Relaxed structures: amorphous Hf73Al22Ti5 oxide

A learned potential made each cell by melting and quenching, and DFT then relaxed it at 0 K.

A cell of the glass, with its volume free (Al8Hf26O66Ti), relaxed in r2SCAN+rVV10:
101
Lattice="10.6666 0 0 0 10.6666 0 0 0 10.6666" pbc="T T T"
Ti 1.769 5.84 0.062
O 6.108 3.464 0.302
O 3.673 3.45 0.436
O 5.563 0.732 0.539
O 5.521 6.023 0.495
O 3.145 8.352 0.643
O 0.7 7.211 0.905
Hf 9.693 8.5 0.927
O 9.453 2.147 0.984
O 1.207 4.329 0.998
O 8.335 6.949 1.054
O 8.748 10.286 1.111
Hf 4.67 9.727 1.201
O 8.89 4.471 1.411
Al 5.664 2.197 1.478
O 2.919 5.874 1.777
O 1.647 2.056 1.881
Hf 10.549 3.378 2.162
O 5.76 8.119 2.154
O 7.155 2.273 2.366
Hf 2.95 3.651 2.374
Hf 4.864 6.329 2.426
Hf 2.06 7.981 2.377
O 0.354 9.325 2.487
Hf 8.507 0.929 2.597
O 4.33 2.039 2.654
O 2.998 9.935 2.754
Hf 8.554 5.835 2.903
O 5.671 10.409 2.923
O 8.669 8.015 3.12
Hf 1.323 0.454 3.155
O 10.237 1.642 3.341
O 4.6 4.459 3.295
O 10.387 4.956 3.361
O 6.604 5.807 3.357
O 3.569 7.383 3.777
Hf 6.79 8.867 3.791
O 0.859 7.266 3.873
O 1.937 4.03 4.154
O 8.258 10.284 4.162
Hf 4.478 0.621 4.302
O 8.134 4.121 4.303
O 2.552 1.434 4.404
Hf 6.103 3.983 4.63
Hf 10.049 8.498 4.553
O 6.144 1.928 4.791
O 0.614 10.148 4.888
Hf 0.706 5.529 5.101
O 9.354 6.468 5.068
O 6.577 7.663 5.314
Al 3.076 7.819 5.428
O 5.884 10.056 5.41
O 3.419 9.536 5.57
Al 8.643 4.967 5.755
Hf 2.648 2.924 5.859
O 4.578 3.723 6.035
Hf 7.267 0.783 6.089
O 9.128 1.281 6.123
O 1.642 7.088 6.168
O 3.956 1.345 6.444
O 7.048 4.858 6.442
O 10.106 4.496 6.528
O 9.638 8.895 6.503
Hf 0.069 0.288 6.645
O 0.958 2.082 6.621
O 1.867 4.674 6.623
O 4.089 7.13 6.778
Hf 5.701 8.429 6.919
Al 3.391 10.471 7.07
O 6.414 1.781 7.544
Al 4.823 2.721 7.64
O 7.237 9.803 7.67
Hf 2.608 6.115 7.882
O 1.858 10.328 7.903
Hf 0.466 3.491 8.102
Al 6.618 5.306 8.056
Al 8.837 9.104 8.063
O 4.612 9.764 8.092
O 2.79 3.05 8.178
O 6.444 7.077 8.245
O 9.725 10.581 8.357
O 5.272 4.296 8.535
O 9.425 3.057 9.046
O 1.801 7.543 8.965
O 4.558 1.635 9.063
O 1.001 5.135 9.136
Hf 6.109 0.351 9.249
O 0.856 1.865 9.549
O 7.643 5.245 9.496
O 8.753 8.283 9.618
O 3.41 5.676 9.734
Hf 2.025 9.336 9.731
O 7.76 1.338 9.873
Hf 2.814 2.011 9.984
Hf 9.764 0.909 10.075
Al 4.824 4.594 10.264
Hf 6.974 7.249 10.288
O 5.985 9.073 10.321
Hf 8.074 3.489 10.501
O 0.3 9.832 10.512
O 3.114 0.121 10.642

A cell of the glass, with its volume free (Al8Hf26O68Ti2), relaxed in r2SCAN+rVV10:
104
Lattice="10.6745 0 0 0 10.6745 0 0 0 10.6745" pbc="T T T"
O 9.025 10.179 0.032
Hf 1.47 7.021 0.221
Hf 7.893 1.18 0.296
O 9.2 2.539 0.531
Hf 10.389 4.076 0.461
O 3.306 0.538 0.616
O 2.932 8.477 0.611
Al 6.914 4.573 0.675
O 8.552 5.212 0.654
O 3.109 5.837 0.897
Al 4.588 6.826 0.897
O 5.837 10.562 0.971
O 8.087 7.922 1.06
Hf 4.792 2.024 1.211
O 5.892 5.753 1.567
O 1.055 3.137 1.738
O 6.481 3.239 1.718
O 0.584 5.669 1.747
Hf 1.869 9.99 1.735
O 0.107 0.309 1.927
O 0.473 8.373 1.888
O 8.043 0.635 2.216
Hf 9.196 9.503 2.202
O 4.977 7.852 2.316
O 4.139 3.594 2.438
Hf 2.398 4.58 2.589
Al 6.441 0.041 2.738
Hf 7.044 7.233 2.798
O 2.294 0.727 3.14
O 5.064 1.108 3.104
Al 5.711 4.458 3.12
O 7.193 9.23 3.229
Hf 0.555 1.818 3.279
O 7.412 5.346 3.413
Hf 0.346 6.97 3.446
O 9.084 7.677 3.389
O 2.642 8.974 3.413
O 2.293 6.358 3.582
O 9.342 2.553 4.026
O 1.753 3.359 4.114
Hf 4.026 7.586 4.146
O 9.69 10.396 4.079
O 4.601 5.518 4.238
O 6.429 3.392 4.419
Al 2.948 10.373 4.484
O 6.983 0.538 4.629
O 10.002 5.564 4.599
Al 8.649 1.049 4.681
O 6.13 7.535 4.714
Hf 8.352 4.237 4.778
Hf 5.319 1.862 5.017
O 4.54 9.573 5.069
O 0.41 8.079 5.237
O 0.863 1.218 5.27
O 3.454 1.1 5.454
Hf 6.637 9.24 5.585
O 4.122 3.35 5.809
Hf 0 10.115 5.873
Hf 2.121 2.717 6.016
Hf 9.464 7.003 6.055
O 3.292 7.242 6.116
O 8.534 8.782 6.117
O 2.134 9.759 6.092
O 2.042 4.86 6.305
Hf 4.002 5.282 6.306
O 7.991 5.663 6.26
O 9.226 0.84 6.363
O 7.983 3.178 6.557
O 5.744 0.769 6.718
Hf 3.922 10.428 7.147
O 0.441 3.252 7.176
Hf 1.816 7.993 7.347
O 0.169 6.533 7.385
O 5.8 8.817 7.401
O 5.529 5.941 7.51
O 0.165 9.311 7.75
Hf 9.449 2.327 7.794
O 2.715 1.42 7.881
Hf 7.244 4.682 7.906
O 5.712 3.185 7.972
Hf 1.28 4.927 8.242
O 3.33 4.573 8.313
Ti 6.217 1.47 8.436
Al 5.959 7.394 8.429
O 3.138 9.156 8.5
O 7.661 6.822 8.741
O 7.955 1.101 8.785
O 0.036 1.14 8.898
O 8.847 3.989 8.868
O 4.901 0.24 8.973
O 2.133 6.79 8.985
Al 4.609 3.899 9.256
Ti 10.454 10.02 9.494
Hf 2.019 1.61 9.705
O 1.09 3.435 9.741
O 6.066 4.758 9.831
O 0.03 5.711 9.935
O 5.225 7.703 10.075
O 10.516 8.157 10.075
Hf 8.941 6.901 10.249
O 6.154 2.03 10.273
O 3.685 2.848 10.344
O 1.314 10.37 10.343
Hf 4.403 9.609 10.386

A cell of the glass, with its volume free (Al8Hf26O68Ti2), relaxed in r2SCAN+rVV10:
104
Lattice="10.7555 0 0 0 10.7555 0 0 0 10.7555" pbc="T T T"
O 10.419 9.994 0.022
Hf 0.603 1.217 0.277
O 6.476 8.442 0.3
Hf 0.444 6.47 0.71
O 4.326 10.06 0.686
O 7.952 3.138 0.784
O 9.735 5.049 0.848
O 6.388 5.518 0.832
Hf 5.877 3.419 1.029
Hf 2.625 4.013 0.969
O 2.534 1.945 1.068
O 9.7 7.819 1.08
Al 3.104 0.334 1.476
Al 5.325 8.859 1.575
O 1.485 10.459 1.572
Hf 8.044 1.192 1.747
O 10.091 1.42 1.839
O 5.927 1.569 1.885
O 1.361 7.703 1.98
O 8.574 9.873 2.012
O 4.223 4.376 2.154
O 1.321 4.937 2.187
O 4.424 7.502 2.324
Hf 10.732 9.232 2.291
Hf 8.49 4.626 2.415
O 6.591 4.033 2.819
Hf 5.541 5.819 2.92
O 6.094 9.58 2.993
O 3.471 0.605 3.208
O 8.767 2.808 3.294
O 7.545 6.299 3.286
Hf 5.426 0.625 3.749
Al 10.156 1.679 3.712
O 0.927 2.539 3.722
Hf 2.76 7.744 3.724
O 7.561 0.795 3.83
O 9.886 5.271 3.804
O 10.075 10.639 3.878
O 9.552 8.172 4.009
O 1.329 9.06 4.097
Hf 8.016 9.547 4.062
Hf 1.098 4.611 4.196
Ti 2.41 1.604 4.486
O 5.731 2.408 4.611
O 4.995 5.413 4.716
O 1.983 6.265 4.679
O 2.929 3.47 4.751
Ti 7.73 2.445 5.048
Hf 8.672 6.464 4.978
O 4.072 8.307 5.037
Al 4.654 3.774 5.145
O 7.128 8.058 5.292
O 1.252 0.631 5.539
O 9.632 2.077 5.452
O 7.815 4.214 5.475
Hf 0.006 9.56 5.54
O 5.772 10.432 5.568
O 3.638 1.241 5.8
Al 5.487 8.69 5.912
O 8.781 9.869 5.994
O 0.186 4.663 6.161
O 10.09 7.646 6.489
O 7.307 1.617 6.717
Al 10.281 3.078 6.73
O 5.33 3.428 6.76
O 8.04 6.253 6.939
Hf 5.3 1.11 7.068
Hf 2.209 0.699 7.423
Hf 8.079 8.409 7.39
O 0.877 9.769 7.386
Hf 7.264 4.374 7.525
Hf 0.482 6.321 7.539
O 0.943 2.422 7.586
O 6.03 8.501 7.62
O 3.804 10.141 7.675
O 2.227 7.028 7.756
O 8.951 3.157 7.914
O 3.724 1.892 8.251
O 2.724 4.552 8.342
O 5.688 5.371 8.407
Hf 4.473 3.729 8.601
O 8.705 9.98 8.646
O 6.041 0.15 8.703
Hf 7.908 1.167 8.824
Al 1.345 3.647 8.786
O 0.008 4.819 8.803
O 6.505 2.771 9.017
O 8.127 7.665 9.311
Hf 0.884 9.267 9.306
Hf 4.711 9.373 9.258
O 1.628 0.455 9.422
O 7.963 5.048 9.374
Al 2.95 6.913 9.37
O 0.237 7.335 9.49
O 4.658 7.318 9.597
O 2.688 8.685 9.778
O 9.632 1.782 9.886
Hf 6.548 6.517 9.883
Hf 9.373 3.815 9.998
O 0.952 3.242 10.46
O 4.287 3.612 10.562
O 2.294 5.835 10.647
O 7.643 0.349 10.737
Hf 8.467 9.175 10.692

A cell of the glass, with its volume free (Al6Hf25O63Ti2), relaxed in r2SCAN+rVV10:
96
Lattice="10.4072 0 0 0 10.4072 0 0 0 10.4072" pbc="T T T"
O 1.086 2.595 0.025
O 7.428 7.382 0.149
O 3.431 3.827 0.197
O 9.455 9.854 0.303
O 4.072 1.218 0.558
O 1.404 10.303 0.627
O 0.531 4.952 0.661
Hf 5.62 8.32 0.786
O 0.678 7.77 0.954
Hf 5.301 2.863 1.124
O 8.511 3.581 1.101
Hf 7.636 5.556 1.139
O 4.636 6.534 1.205
O 3.686 8.951 1.271
Al 0.072 9.313 1.643
O 6.921 9.741 1.575
Hf 1.846 3.844 1.703
Hf 2.609 7.199 1.72
Hf 2.859 0.314 1.923
O 6.046 4.59 2.151
O 2.989 5.25 2.542
O 6.579 7.332 2.482
O 5.766 1.945 2.736
O 2.508 2.222 2.714
O 8.751 5.576 2.807
Al 7.456 8.831 3.013
O 9.218 8.999 3.016
O 1.125 10.025 3.004
Hf 8.833 3.283 3.101
O 0.396 3.962 3.141
O 9.207 1.381 3.162
Hf 5.148 6.02 3.355
O 1.257 7.146 3.355
O 3.85 7.626 3.419
O 3.68 0.313 3.835
Hf 10.35 5.798 4.08
Hf 10.066 0.041 4.345
Al 5.891 2.369 4.421
O 7.323 3.36 4.489
O 6.582 9.313 4.455
O 4.362 3.289 4.749
O 6.571 6.015 4.696
Al 4.932 9.908 4.749
Hf 2.766 1.969 4.786
Hf 2.545 7.396 4.945
O 0.779 1.695 5.128
O 9.49 4.185 5.217
O 5.733 0.949 5.49
O 1.452 5.709 5.489
O 4.136 6.007 5.482
O 1.174 8.929 5.547
O 9.37 6.712 5.646
O 3.94 8.791 5.759
O 9.014 9.261 5.8
O 8.693 1.219 5.937
Hf 7.642 5.047 5.922
Al 4.313 4.338 6.248
O 2.994 0.766 6.34
Hf 9.875 2.638 6.436
Hf 7.264 10.249 6.514
Ti 10.151 8.158 6.6
O 2.636 3.633 6.666
O 5.978 3.917 6.702
Al 2.084 5.467 7.13
O 6.315 8.514 7.067
Ti 2.402 9.698 7.14
O 2.376 7.321 7.175
Hf 4.61 7.481 7.294
O 7.076 6.091 7.504
O 8.492 3.582 7.789
O 3.862 5.375 7.87
O 0.684 9.664 7.92
O 6.466 1.095 7.972
O 0.526 2.325 8.076
O 3.826 9.25 8.237
O 9.711 7.411 8.274
Hf 6.568 3.078 8.434
O 8.179 9.621 8.376
O 4.465 2.631 8.513
O 1.066 4.884 8.479
Hf 7.599 7.617 8.581
Hf 2.449 2.954 8.745
O 2.498 0.93 8.812
Hf 4.582 0.622 9.056
O 5.293 7.251 9.213
Hf 0.419 0.586 9.472
O 9.037 1.692 9.641
O 5.897 9.673 9.73
Hf 9.752 3.617 9.769
O 8.93 5.533 9.846
Hf 0.447 6.506 9.802
Hf 4.334 5.569 9.87
O 6.109 4.458 9.98
O 2.519 6.517 10.147
Hf 7.687 0.209 10.159
O 6.478 1.913 10.287

A cell of the glass, with its volume free (Al8Hf25O66Ti2), relaxed in r2SCAN+rVV10:
101
Lattice="10.5394 0 0 0 10.5394 0 0 0 10.5394" pbc="T T T"
Al 5.914 6.65 0.241
O 2.857 7.927 0.206
O 6.986 0.126 0.299
O 8.761 5.182 0.289
O 0.645 5.913 0.31
O 10.473 8.345 0.388
Hf 10.372 3.857 0.534
Al 1.985 1.769 0.787
O 7.182 7.85 0.885
O 1.996 10.535 1.013
Hf 5.377 1.335 1.122
Hf 2.885 5.83 1.101
O 1.797 3.839 1.217
Al 3.229 9.301 1.308
O 9.708 0.139 1.386
O 6.616 5.181 1.431
O 4.682 6.821 1.528
O 3.576 2.007 1.67
Al 0.337 7.29 1.803
O 4.888 9.836 1.813
Al 8.255 5.103 2.148
O 9.246 3.619 2.195
O 9.351 6.521 2.308
Ti 6.472 8.936 2.297
O 1.079 1.824 2.464
O 3.863 4.637 2.474
O 1.725 6.47 2.568
Hf 0.695 10.306 2.69
O 6.314 1.82 2.756
O 2.473 8.981 2.851
Hf 2.557 3.182 3.162
Hf 5.458 5.78 3.198
O 7.551 9.961 3.163
Al 9.867 2.53 3.445
O 0.109 8.317 3.396
O 6.165 7.741 3.674
O 7.692 5.479 3.837
O 9.897 0.837 3.98
O 0.611 3.626 3.983
Hf 2.238 7.591 4.276
Hf 7.124 1.01 4.381
O 4.056 6.724 4.409
O 8.351 2.768 4.473
Hf 9.39 6.815 4.455
O 3.617 1.928 4.57
O 5.577 4.334 4.636
O 1.582 0.024 4.757
O 2.728 4.301 4.981
O 5.479 10.213 5.126
O 0.797 6.472 5.243
O 8.356 8.057 5.452
O 3.305 8.782 5.534
Hf 7.487 4.232 5.573
Hf 5.285 8.159 5.579
Hf 3.421 0.222 5.678
Hf 4.303 3.441 5.821
Hf 0.779 4.428 5.757
O 9.336 5.108 5.779
O 8.458 0.352 5.927
Hf 0.017 0.583 5.913
O 6.268 2.33 5.855
O 6.566 6.128 6.308
O 0.028 2.538 6.478
O 10.405 9.258 6.853
Hf 8.315 9.277 7.006
O 2.19 1.134 7.125
O 4.313 7.215 7.261
O 4.671 4.659 7.398
O 6.489 8.53 7.367
O 1.836 4.187 7.543
Al 6.379 2.071 7.591
O 4.538 2.118 7.708
O 4.286 9.965 7.654
O 7.221 3.643 7.865
Ti 5.773 6.3 7.885
O 1.719 7.514 8.146
O 7.106 0.615 8.16
Hf 0.832 2.339 8.392
O 10.177 0.62 8.501
Al 3.377 0.724 8.591
O 9.927 7.009 8.623
Hf 1.015 5.73 8.816
Hf 3.403 8.337 8.765
Hf 0.345 8.993 8.817
O 10.38 4.052 9.012
O 2.104 9.927 8.977
Hf 4.048 3.77 9.078
O 7.278 6.313 9.236
O 8.592 9.16 9.183
Hf 6.127 9.754 9.201
O 2.672 2.174 9.54
O 5.276 7.89 9.573
O 5.297 5.245 9.741
O 2.82 5.277 9.665
Hf 7.209 4.168 9.858
O 4.497 0.18 9.963
O 5.598 2.805 10.157
Hf 8.928 0.712 10.285
Hf 8.848 7.204 10.304
O 0.378 2 10.441
O 8.393 2.634 10.381
